Relaxed structures from a DFT study of the asymmetric 43.2° grain boundary (5 -8 4)/(-10 -2 1) (Σ35) in fcc Rh

They can include metastable forms and reference structures, such as a clean host or a free molecule. Learned potentials proposed many of the starting structures, and made any amorphous part.

A form of the boundary (Rh165), relaxed in r2SCAN:
165
Lattice="8.4984 0 0.0028 4.2492 8.7083 0.0069 -0.0042 3.7332 31.2908" pbc="T T T"
Rh 4.249 0 0
Rh 5.928 2.057 0.171
Rh 7.658 4.149 0.348
Rh 9.348 6.236 0.613
Rh 11.042 8.289 0.76
Rh 8.504 1.647 0.916
Rh 10.198 3.724 1.078
Rh 3.396 5.815 1.324
Rh 5.105 7.894 1.486
Rh 2.552 1.234 1.657
Rh 4.224 3.303 1.823
Rh 5.957 5.401 2.018
Rh 7.653 7.476 2.26
Rh 5.095 0.815 2.414
Rh 6.81 2.9 2.535
Rh 8.498 4.979 2.793
Rh 10.182 7.04 3.047
Rh 7.668 0.428 3.176
Rh 9.353 2.458 3.318
Rh 2.506 4.53 3.476
Rh 4.275 6.678 3.695
Rh 5.947 8.73 3.939
Rh 3.38 2.068 4.103
Rh 5.076 4.135 4.159
Rh 6.81 6.235 4.465
Rh 5.96 1.722 4.685
Rh 8.528 8.296 4.728
Rh 7.653 3.681 4.9
Rh 9.237 5.857 5.439
Rh 11.081 7.855 5.412
Rh 3.365 5.362 5.731
Rh 1.642 3.24 5.768
Rh 5.094 7.526 6.152
Rh 2.631 0.815 6.299
Rh 8.356 1.414 6.495
Rh 5.868 4.851 6.468
Rh 4.148 2.95 6.639
Rh 5.737 0.852 6.914
Rh 7.986 4.034 7.367
Rh 10.287 4.995 7.718
Rh 6.854 6.697 7.947
Rh 4.214 5.869 8.031
Rh 9.326 7.37 8.015
Rh 11.873 8.297 8.24
Rh 5.901 9.113 8.543
Rh 4.119 1.268 8.705
Rh 6.842 2.103 8.832
Rh 0.904 2.868 9.087
Rh 3.44 3.696 9.211
Rh 6.01 4.555 9.362
Rh 8.51 5.414 9.638
Rh 2.519 6.258 9.873
Rh 5.11 7.106 10.045
Rh 7.652 7.891 10.171
Rh 10.188 8.73 10.312
Rh 4.238 9.567 10.544
Rh 2.554 1.658 10.757
Rh 5.125 2.503 10.877
Rh 7.652 3.327 11.092
Rh 1.707 4.144 11.287
Rh 4.266 4.989 11.447
Rh 6.807 5.815 11.658
Rh 9.337 6.661 11.862
Rh 3.396 7.491 12.037
Rh 5.955 8.321 12.229
Rh 8.517 9.136 12.404
Rh 11.049 9.957 12.584
Rh 0.846 2.084 12.782
Rh 3.411 2.907 12.941
Rh 5.958 3.734 13.118
Rh 8.507 4.573 13.327
Rh 2.558 5.396 13.499
Rh 5.097 6.228 13.688
Rh 7.64 7.059 13.888
Rh 10.2 7.887 14.073
Rh 4.253 8.721 14.263
Rh 6.806 9.553 14.452
Rh 9.351 10.377 14.623
Rh 7.651 2.496 14.807
Rh 1.709 3.33 14.989
Rh 4.259 4.155 15.173
Rh 6.804 4.985 15.361
Rh 9.353 5.817 15.549
Rh 3.401 6.644 15.739
Rh 5.95 7.477 15.927
Rh 8.495 8.307 16.115
Rh 11.045 9.131 16.299
Rh 5.103 9.966 16.481
Rh 3.402 2.084 16.665
Rh 5.947 2.908 16.836
Rh 8.5 3.741 17.025
Rh 2.553 4.574 17.215
Rh 5.114 5.402 17.401
Rh 7.657 6.234 17.6
Rh 10.196 7.065 17.789
Rh 4.247 7.888 17.961
Rh 6.796 8.727 18.17
Rh 9.342 9.555 18.347
Rh 11.908 10.377 18.507
Rh 1.704 2.505 18.704
Rh 4.237 3.325 18.884
Rh 6.799 4.14 19.059
Rh 9.357 4.97 19.252
Rh 3.417 5.801 19.426
Rh 5.947 6.647 19.631
Rh 8.488 7.472 19.841
Rh 11.047 8.318 20.002
Rh 5.102 9.135 20.196
Rh 7.628 9.959 20.412
Rh 10.2 10.803 20.531
Rh 8.516 2.895 20.744
Rh 2.566 3.732 20.976
Rh 5.102 4.57 21.117
Rh 7.643 5.356 21.244
Rh 10.234 6.204 21.415
Rh 4.244 7.048 21.651
Rh 6.744 7.907 21.926
Rh 9.313 8.766 22.077
Rh 11.85 9.594 22.201
Rh 5.912 10.358 22.457
Rh 8.634 11.194 22.583
Rh 6.852 3.349 22.746
Rh 0.881 4.164 23.049
Rh 3.427 5.092 23.274
Rh 5.899 5.765 23.341
Rh 8.54 6.593 23.257
Rh 2.467 7.466 23.57
Rh 4.767 8.428 23.921
Rh 7.017 11.609 24.374
Rh 8.606 9.512 24.649
Rh 6.886 7.61 24.821
Rh 4.398 11.048 24.793
Rh 10.122 11.647 24.99
Rh 7.659 4.935 25.137
Rh 11.112 9.221 25.52
Rh 9.388 7.099 25.557
Rh 3.516 6.604 25.85
Rh 1.673 4.606 25.876
Rh 5.1 8.78 26.389
Rh 4.226 4.166 26.561
Rh 6.794 10.74 26.603
Rh 5.943 6.226 26.823
Rh 7.678 8.327 27.129
Rh 9.373 10.393 27.185
Rh 6.807 3.731 27.349
Rh 8.479 5.784 27.594
Rh 10.248 7.931 27.812
Rh 3.4 10.003 27.971
Rh 5.086 12.033 28.112
Rh 2.571 5.422 28.242
Rh 4.255 7.483 28.496
Rh 5.943 9.561 28.754
Rh 7.659 11.646 28.875
Rh 5.1 4.986 29.028
Rh 6.796 7.06 29.27
Rh 8.53 9.159 29.466
Rh 10.202 11.228 29.632
Rh 7.648 4.567 29.802
Rh 9.358 6.646 29.965
Rh 2.556 8.737 30.211
Rh 4.249 10.815 30.373
Rh 1.712 4.173 30.528
Rh 3.405 6.226 30.675
Rh 5.095 8.312 30.941
Rh 6.826 10.404 31.117
